Relaxed structures: amorphous Al29Pb25Te46 oxide

A learned potential made each cell by melting and quenching, and DFT then relaxed it at 0 K.

A cell of the glass, with its volume free (Al12O64Pb10Te18), relaxed in r2SCAN+rVV10:
104
Lattice="11.9117 0 0 0 11.9117 0 0 0 11.9117" pbc="T T T"
Te 11.879 2.253 0.09
O 2.986 5.624 0.067
Al 4.37 1.661 0.216
O 1.31 3.557 0.197
Al 3.355 10.495 0.319
O 4.197 8.966 0.433
Al 7.519 3.087 0.465
O 6.026 2.194 0.594
O 9.365 6.18 0.942
O 0.914 0.937 1.021
O 5.286 6.501 1.02
O 10.846 2.985 1.472
Te 4.123 5.109 1.553
O 6.817 8.68 1.581
Al 5.148 8.155 1.663
O 3.616 1.708 1.787
O 2.816 10.896 1.936
O 8.001 3.869 1.992
Al 2.275 0.66 2.088
O 8.623 1.034 2.147
Pb 6.43 0.43 2.242
Pb 0.245 4.984 2.276
Te 8.327 5.74 2.459
Te 8.262 9.485 2.463
O 2.751 5.986 2.563
O 9.048 7.936 3.148
O 4.41 8.099 3.249
Te 9.603 2.159 3.264
O 11.146 1.054 3.384
O 4.939 5.309 3.495
O 9.81 5.365 3.531
O 1.978 0.545 3.809
O 0.84 3.185 3.784
O 11.807 9.751 3.765
Pb 2.122 10.106 3.985
O 7.378 10.082 3.985
Pb 4.03 2.768 4.213
O 6.167 1.401 4.273
Te 3.764 6.598 4.299
O 0.626 5.98 4.427
Al 0.663 1.461 4.511
Te 10.52 10.961 4.465
O 8.967 1.171 4.891
Pb 10.592 7.318 4.931
O 2.783 4.529 5.307
Pb 4.902 11.256 5.309
Te 0.895 4.426 5.52
O 5.483 6.667 5.476
O 11.759 11.903 5.526
Al 7.33 1.203 5.608
Te 8.15 4.919 5.996
O 8.616 6.741 6.023
O 9.947 9.925 6.003
O 3.899 1.389 6.058
O 1.149 2.063 6.157
Pb 7.771 9.476 6.388
O 6.814 11.604 6.408
O 9.781 4.287 6.595
O 4.462 8.926 6.654
O 7.413 2.484 6.779
O 3.025 11.052 6.872
Pb 10.665 1.776 7.169
Te 5.271 7.307 7.22
O 1.181 5.392 7.313
Te 2.656 1.343 7.479
O 6.855 5.279 7.477
O 3.616 6.482 7.579
Te 2.567 9.469 7.792
O 3.081 3.247 7.91
Al 2.692 5.039 8.218
Al 7.539 2.513 8.482
Te 11.109 9.903 8.452
O 1.057 10.509 8.559
O 10.535 11.626 8.608
O 4.296 1.241 8.75
O 11.59 3.052 8.838
O 8.874 9.298 8.859
Te 11.541 4.893 9.011
O 8.051 0.98 9.119
O 8.434 3.978 9.051
Al 4.292 2.98 9.294
O 6.077 3.213 9.298
O 3.693 9.65 9.266
Te 6.92 5.042 9.475
O 3.865 4.76 9.608
Pb 5.446 11.283 9.554
O 1.437 4.891 9.688
O 6.436 8.452 9.932
O 8.63 6.64 10.064
O 1.578 7.8 10.079
Te 8.193 8.551 10.443
O 11.146 9.477 10.43
Pb 4.051 7.421 10.534
Te 8.933 0.429 10.705
O 10.79 4.814 10.825
Al 2.556 4.256 10.949
O 3.602 2.736 10.964
Al 9.232 5.439 11.276
O 7.563 11.253 11.31
O 7.633 4.593 11.408
Te 0.724 8.747 11.404
O 1.801 10.249 11.41
O 8.676 2.103 11.507
O 4.297 11.857 11.593

A cell of the glass, with its volume free (Al10O61Pb10Te18), relaxed in r2SCAN+rVV10:
99
Lattice="11.6844 0 0 0 11.6844 0 0 0 11.6844" pbc="T T T"
O 6.947 5.186 0.247
O 8.818 7.115 0.446
Te 10.781 9.296 0.378
O 5.013 3.295 0.582
Te 3.641 10.186 0.607
O 6.703 11.123 0.736
Te 0.919 5.122 0.809
O 9.183 10.2 0.751
Pb 11.414 1.457 0.943
Al 9.622 5.63 0.973
O 11.226 6.326 1.294
O 2.374 5.993 1.648
O 2.69 2.348 1.719
Pb 7.543 2.143 1.788
O 1.76 11.342 1.826
O 2.833 9.009 1.865
O 11.434 9.553 2.104
Te 7.363 10.203 2.197
O 9.08 4.782 2.358
O 5.405 9.86 2.739
Pb 4.453 3.849 2.799
Al 1.394 9.595 2.803
O 5.38 1.6 2.988
O 7.791 0.044 3.187
O 9.491 2.337 3.185
Al 2.578 6.763 3.235
Te 2.26 0.784 3.285
O 0.609 1.607 3.396
O 0.022 4.64 3.493
O 6.756 3.906 3.601
O 4.294 7.206 3.554
Al 10.036 4.009 3.662
O 1.435 8.005 3.681
Te 7.518 5.589 3.979
O 1.577 10.771 4.225
Te 4.717 8.929 4.26
O 2.412 5.435 4.467
Te 10.103 1.183 4.675
Te 5.94 1.466 4.779
O 9.128 5.03 4.826
Te 1.069 3.989 4.956
O 6.355 8.483 4.984
O 4.486 2.624 5.23
O 10.798 2.93 5.211
Pb 11.651 7.262 5.292
O 5.042 11.543 5.342
O 6.747 5.67 5.72
O 8.737 1.5 5.896
O 2.266 1.045 5.974
Al 1.448 11.156 5.989
O 0.358 5.107 6.263
O 11.467 0.351 6.37
Pb 3.765 5.692 6.519
O 2.06 7.44 6.533
O 0.582 9.61 6.483
Al 3.417 2.179 6.573
O 2.904 10.32 6.844
Pb 8.595 3.628 6.909
Al 4.436 11.176 6.992
O 2.83 3.709 7.133
Pb 6.869 7.466 7.079
O 9.134 7.77 7.097
O 6.474 2.797 7.39
O 4.368 1.143 7.715
Te 1.736 8.815 7.762
O 5.607 10.151 7.801
Te 9.994 9.213 7.98
Te 11.386 1.101 8.126
O 11.531 8.136 8.448
O 9.817 0.345 8.653
O 2.853 5.959 8.76
O 0.866 11.375 8.771
Te 5.965 1.86 8.883
O 9.833 3.363 8.923
Pb 1.526 4.118 9.032
O 4.352 8.095 9.036
Pb 10.269 5.71 9.286
O 7.986 6.202 9.496
O 4.781 3.093 9.656
O 9.248 9.134 9.691
Te 5.522 9.601 9.665
O 4.472 11.053 10.075
O 7.227 3.126 10.21
O 5.146 5.731 10.258
Te 3.57 6.773 10.285
Al 9.022 3.14 10.471
Al 1.234 11.32 10.502
Pb 8.413 11.436 10.555
O 1.025 5.89 10.79
Al 5.833 4.12 10.896
O 1.507 1.305 10.982
O 2.202 9.97 11.044
O 2.634 3.815 11.083
Te 7.25 6.844 11.087
O 9.78 4.534 11.295
O 11.36 10.982 11.316
O 9.334 1.691 11.434
O 4.691 8.779 11.523
Te 3.388 2.188 11.617

A cell of the glass, with its volume free (Al12O63Pb9Te18), relaxed in r2SCAN+rVV10:
102
Lattice="11.8449 0 0 0 11.8449 0 0 0 11.8449" pbc="T T T"
O 6.437 0.521 0.147
Te 5.969 5.366 0.238
O 1.138 8.75 0.236
Te 8.701 9.061 0.599
O 3.687 11.494 0.636
Pb 10.046 4.962 0.737
O 5.959 3.605 0.788
Te 8.182 0.72 0.929
O 0.358 3.742 0.885
O 2.912 3.59 1.011
Al 11.601 9.51 1.031
O 10.569 1.139 1.515
O 4.431 5.846 1.722
O 10.588 8.322 1.744
Te 1.606 4.915 1.762
O 0.483 10.806 1.995
O 11.615 5.617 2.431
O 7.537 1.488 2.484
Pb 5.386 2.363 2.544
O 6.526 7.285 2.6
Te 11.361 0.335 2.935
Al 10.72 7.018 2.894
O 9.143 6.35 3.058
Te 4.68 7.132 3.053
Te 2.907 10.551 3.144
O 10.012 10.921 3.37
O 1.735 3.958 3.457
O 2.334 0.363 3.692
O 6.387 4.032 3.729
Al 7.831 7.173 3.804
Te 6.657 10.17 3.903
O 8.46 8.845 4.145
O 4.601 10.747 4.103
O 2.041 6.705 4.197
O 11.244 8.123 4.177
Al 10.097 9.483 4.412
O 1.852 9.588 4.443
O 4.769 6.057 4.579
Al 1.062 8.009 4.834
O 6.031 8.639 4.811
Te 2.051 4.773 5.202
O 7.461 6.21 5.249
Te 9.579 4.06 5.321
O 7.162 11.229 5.309
Te 6.215 4.787 5.404
O 0.295 5.281 5.662
Pb 1.388 0.66 5.908
O 10.3 2.413 5.889
O 7.852 3.649 6.002
O 10.549 10.102 5.977
O 1.705 2.999 6.068
Pb 4.018 8.86 6.114
O 0.544 7.9 6.521
Pb 9.299 0.244 6.77
Pb 5.144 0.269 6.92
O 10.029 5.061 6.875
O 2.946 11.169 7.023
Al 11.496 6.328 7.062
Pb 7.3 8.716 7.072
O 5.396 7.275 7.38
Al 11.232 9.141 7.354
O 5.49 10.03 7.451
O 10.337 7.579 7.781
O 11.336 0.632 7.939
Pb 11.673 3.215 7.855
O 3.424 5.772 8.312
O 0.556 5.634 8.425
O 0.667 9.956 8.351
Al 2.395 10.234 8.411
O 6.219 3.279 8.477
O 3.159 8.607 8.493
O 9.994 10.114 8.502
Te 7.81 4.635 8.759
O 8.886 3.095 8.977
Te 4.409 7.228 8.97
O 7.592 7.424 9.022
O 5.945 0.504 9.113
Al 2.016 5.399 9.305
Te 11.018 11.364 9.467
O 9.486 5.583 9.638
Te 9.334 7.466 9.65
O 9.424 0.52 9.836
O 2.869 11.153 9.832
Te 6.183 2.153 10.043
Al 9.577 2.203 10.331
O 2.019 3.931 10.275
O 4.363 2.31 10.426
O 11.224 2.696 10.378
O 2.265 6.748 10.48
O 7.187 4.717 10.557
Te 0.624 7.644 10.616
Pb 5.614 10.651 10.701
O 4.498 5.117 10.937
O 7.71 9.674 10.988
Al 0.842 2.93 11.238
Al 3.547 3.626 11.232
O 1.826 1.498 11.308
O 11.671 6.262 11.517
Te 2.115 11.52 11.525
O 10.315 9.936 11.716
O 8.675 2.305 11.838
O 8.748 7.29 11.754

A cell of the glass, with its volume free (Al12O64Pb10Te18), relaxed in r2SCAN+rVV10:
104
Lattice="11.9315 0 0 0 11.9315 0 0 0 11.9315" pbc="T T T"
Al 4.729 0.919 0.142
Al 3.07 9.967 0.24
Pb 8.415 10.149 0.255
O 8.974 0.955 0.545
O 6.331 0.538 0.609
Pb 10.739 6.783 0.57
O 0.384 8.437 0.641
O 10.706 10.692 0.569
Al 2.18 0.639 0.818
O 6.709 7.112 0.751
O 1.605 10.778 0.951
O 5.385 3.793 1.12
Pb 4.412 6.821 1.117
Te 7.602 2.064 1.17
O 9.176 8.196 1.435
O 3.972 9.05 1.381
O 3.676 1.581 1.464
O 9.232 3.323 1.637
Te 10.741 2.143 1.665
O 1.168 1.13 2.24
Al 4.356 3.02 2.247
O 0.03 6.136 2.347
O 7.045 9.406 2.335
Te 7.55 7.554 2.442
O 11.68 3.456 2.681
Pb 4.996 10.434 2.863
Pb 0.364 10.075 3
O 10.291 1.079 3.133
O 3.378 4.284 3.079
O 5.542 7.142 3.093
Te 1.717 6.539 3.341
Al 11.32 4.9 3.621
O 5.196 2.729 3.803
O 9.855 5.882 3.899
Te 1.879 1.208 3.992
O 1.21 8.207 4.011
O 2.117 11.297 4.041
Te 8.434 10.33 4.398
Te 4.54 4.434 4.602
O 0.849 5.404 4.592
O 8.396 1.421 4.669
Al 4.868 7.501 4.682
O 4.464 9.184 4.71
Al 10.205 1.799 4.767
O 3.466 6.391 4.847
O 7.917 8.571 4.757
O 6.798 11.146 4.816
O 0.25 1.443 4.915
O 10.2 3.615 4.901
Te 8.637 4.804 4.883
Te 6.912 1.55 5.787
O 3.482 3.538 5.846
O 6.028 6.912 5.894
O 9.349 10.503 6.069
Pb 4.757 10.768 6.224
O 7.513 3.288 6.303
O 10.413 1.177 6.457
O 8.813 5.612 6.543
Al 0.226 1.472 6.849
O 1.543 0.233 6.878
Pb 1.829 7.683 6.872
O 0.867 3.097 6.977
Te 7.229 7.873 6.962
Al 2.345 3.959 7.088
O 7.709 0.53 7.201
Al 9.385 11.879 7.166
O 6.03 9.277 7.384
O 1.805 5.532 7.574
O 3.079 10.097 7.945
Pb 11.56 4.843 8.089
O 11.632 7.305 8.168
O 0.293 9.936 8.216
O 6.043 2.316 8.399
Pb 7.646 4.078 8.416
O 3.613 7.545 8.406
O 3.614 0.729 8.531
O 6.713 6.762 8.503
Te 10.705 8.91 8.456
O 3.369 3.59 8.607
Te 2.024 11.573 8.581
O 11.92 1.279 8.664
O 9.723 11.483 8.84
Al 4.422 2.175 9.017
O 9.104 2.097 9.196
Te 4.281 8.957 9.362
Pb 7.273 0.724 9.549
O 1.173 4.477 9.881
Te 3.24 5.106 9.884
Te 10.572 1.163 9.956
O 5.197 4.766 10.186
O 7.746 8.671 10.314
O 10.692 8.784 10.402
Te 6.977 7.011 10.484
O 11.16 3.015 10.625
O 5.151 7.577 10.671
O 2.852 9.101 10.655
O 4.744 2.09 10.765
O 1.525 1.654 11.415
O 7.282 2.928 11.396
Al 5.606 3.556 11.373
Te 0.068 9.915 11.443
Te 0.917 3.473 11.507
O 2.973 4.093 11.489
O 3.586 11.605 11.764

A cell of the glass, with its volume free (Al10O61Pb10Te18), relaxed in r2SCAN+rVV10:
99
Lattice="11.782 0 0 0 11.782 0 0 0 11.782" pbc="T T T"
O 1.968 7.62 0.149
Te 1.385 4.534 0.309
O 4.16 1.408 0.386
O 6.96 2.023 0.424
O 10.728 1.379 0.668
Pb 9.233 4.968 0.818
O 7.165 10.77 0.986
O 1.939 2.384 1.213
O 11.547 4.099 1.183
O 6.225 5.396 1.275
Te 7.844 0.722 1.46
O 11.58 7.343 1.479
O 1.846 11.102 1.741
O 6.324 8.195 1.762
Te 3.658 2.535 2.002
O 4.566 10.353 1.977
O 3.949 6.526 2.412
Pb 11.776 2.173 2.517
Pb 1.936 7.914 2.488
Te 9.713 8.323 2.624
Te 5.765 6.557 2.708
O 6.54 0.824 2.818
O 9.106 6.577 2.756
Te 6.213 9.968 2.752
Al 3.231 11.194 2.751
O 3.597 1.096 3.182
O 2.407 3.608 3.317
O 10.243 11.711 3.548
O 1.336 6.034 3.895
O 11.093 8.186 3.925
O 8.491 9.04 3.906
O 8.731 2.233 3.957
Pb 6.541 2.783 4.03
O 5.107 8.531 4.059
O 2.925 10.314 4.281
Pb 0.358 10.408 4.589
Te 2.633 4.845 4.736
Pb 11.002 5.976 4.671
Te 9.411 0.785 4.966
O 5.403 10.962 5.009
O 7.982 11.334 5.111
O 4.339 3.339 5.448
Te 4.267 9.543 5.43
O 0.742 0.862 5.576
Al 8.583 9.482 5.624
O 1.34 4.046 5.84
O 6.201 1.48 5.935
O 9.046 7.773 6.13
O 10.142 10.335 6.323
Te 4.339 1.687 6.356
O 1.386 9.373 6.518
Al 6.648 11.432 6.488
O 7.104 9.593 6.621
Te 0.066 2.157 6.706
O 11.589 6.916 6.755
O 2.534 6.921 6.936
O 5.244 7.603 7.308
O 5.098 11.375 7.517
Te 1.114 7.943 7.674
O 7.832 0.101 7.789
O 10.668 0.977 7.771
Te 9.539 7.173 7.814
Al 6.494 8.591 7.94
O 1.429 2.166 7.991
Al 3.959 6.734 8.02
Pb 2.209 11.419 7.96
O 4.547 2.343 8.099
Te 10.253 10.831 8.22
O 6.495 4.79 8.279
O 3.815 5.016 8.394
O 10.472 8.617 8.55
Pb 1.571 4.485 8.569
O 7.888 7.723 8.653
Al 5.071 3.866 8.768
O 0.246 10.692 8.835
O 7.456 2.591 9.135
Te 8.106 4.316 9.167
Al 7.649 0.882 9.295
Al 5.123 11.044 9.264
O 3.259 7.582 9.428
O 6.074 9.561 9.373
O 3.466 11.028 9.837
O 6.051 0.573 10.078
O 9.039 0.644 10.402
Te 10.606 1.745 10.628
O 1.414 3.387 10.618
O 9.758 3.412 10.575
O 5.238 3.573 10.55
O 5.807 6.944 10.629
O 7.505 4.929 10.835
O 0.413 5.756 10.824
Pb 7.461 8.429 10.928
Al 5.539 1.904 11.157
Te 3.859 7.565 11.211
Al 5.707 5.251 11.315
O 9.796 6.818 11.318
O 3.884 5.68 11.426
Te 11.61 7.507 11.381
Pb 2.071 0.256 11.504

A cell of the glass, with its volume free (Al12O64Pb10Te18), relaxed in r2SCAN+rVV10:
104
Lattice="11.7663 0 0 0 11.7663 0 0 0 11.7663" pbc="T T T"
Te 3.514 0.728 0.054
Al 6.917 7.408 0.074
O 11.692 2.808 0.172
Pb 1.485 9.818 0.232
O 11.258 7.912 0.459
Pb 9.725 11.575 0.546
O 7.417 11.431 0.932
O 9.134 2.072 1.032
O 6.409 8.887 0.951
Te 10.033 3.722 1.099
Al 9.698 8.2 1.125
Pb 6.786 2.09 1.446
O 6.414 6.239 1.362
O 4.603 0.966 1.513
O 1.895 0.129 1.856
O 9.728 9.755 1.911
O 9.032 6.838 2.003
O 2.149 8.983 2.245
Te 6.341 10.424 2.157
O 8.274 4.23 2.41
O 3.276 5.547 2.377
O 10.977 0.497 2.515
Te 0.783 1.518 2.536
Pb 4.22 7.616 2.452
O 10.871 3.54 2.76
Te 4.2 3.995 2.805
Te 7.547 5.914 2.831
O 7.016 0.085 3.441
O 7.349 9.243 3.422
O 5.81 4.67 3.53
Te 1.016 8.338 3.636
Pb 9.386 10.529 3.972
Pb 3.015 11.229 4.033
O 1.298 1.148 4.332
Pb 9.19 2.652 4.5
O 3.43 3.724 4.49
O 2.596 7.642 4.454
O 0.97 9.968 4.512
O 4.708 1.281 4.608
O 5.296 7.636 4.695
Al 6.079 0.264 4.944
O 10.426 8.634 4.88
O 11.519 6.224 4.987
Al 6.554 8.83 4.966
Te 0.743 4.665 5.46
Te 9.667 7.049 5.467
O 5.783 10.347 5.48
Al 4.183 2.59 5.634
Al 3.846 7.465 5.73
O 11.019 3.576 5.807
O 8.182 4.289 5.798
O 7.314 0.96 5.949
Pb 0.046 0.05 6.018
O 7.896 8.383 6.059
Te 6.462 4.936 6.296
O 5.585 3.311 6.443
O 2.246 11.356 6.501
O 3.64 6.008 6.658
O 2.951 2.284 6.85
O 3.988 8.875 6.783
O 9.535 1.762 6.904
O 9.039 10.766 7.025
O 4.761 0.298 7.169
O 10.17 7.022 7.25
Al 5.09 10.28 7.237
O 1.046 5.012 7.269
O 1.645 7.686 7.397
Te 8.194 0.593 7.545
Al 8.129 9.206 7.688
Te 3.02 0.675 7.841
Pb 9.865 3.845 7.881
Al 2.408 6.037 7.925
Te 0.107 8.663 8.033
O 6.676 10.142 8.026
O 0.491 0.936 8.129
O 7.028 5.018 8.095
Al 2.995 8.89 8.314
O 7.512 7.597 8.671
O 4.092 10.183 8.825
O 1.461 9.677 8.937
O 3.481 7.294 9.034
O 9.457 9.067 8.96
Al 6.482 6.189 9.383
O 11.697 7.494 9.465
O 10.081 2.087 9.569
O 1.076 2.987 9.626
O 5.032 5.172 9.715
O 2.322 5.286 9.696
Te 9.106 7.315 9.768
Te 11.744 1.378 9.868
Te 5.213 2.959 9.971
Pb 5.751 10.235 10.363
O 4.94 0.907 10.478
O 5.569 7.499 10.568
O 7.671 6.103 10.707
Te 3.77 6.415 10.704
O 6.698 3.036 11.056
Al 0.468 7.075 11.089
O 3.85 3.197 11.236
Te 1.419 4.055 11.183
O 0.064 5.36 11.161
O 2.119 7.619 11.367
O 8.581 8.271 11.429
O 3.691 10.585 11.762
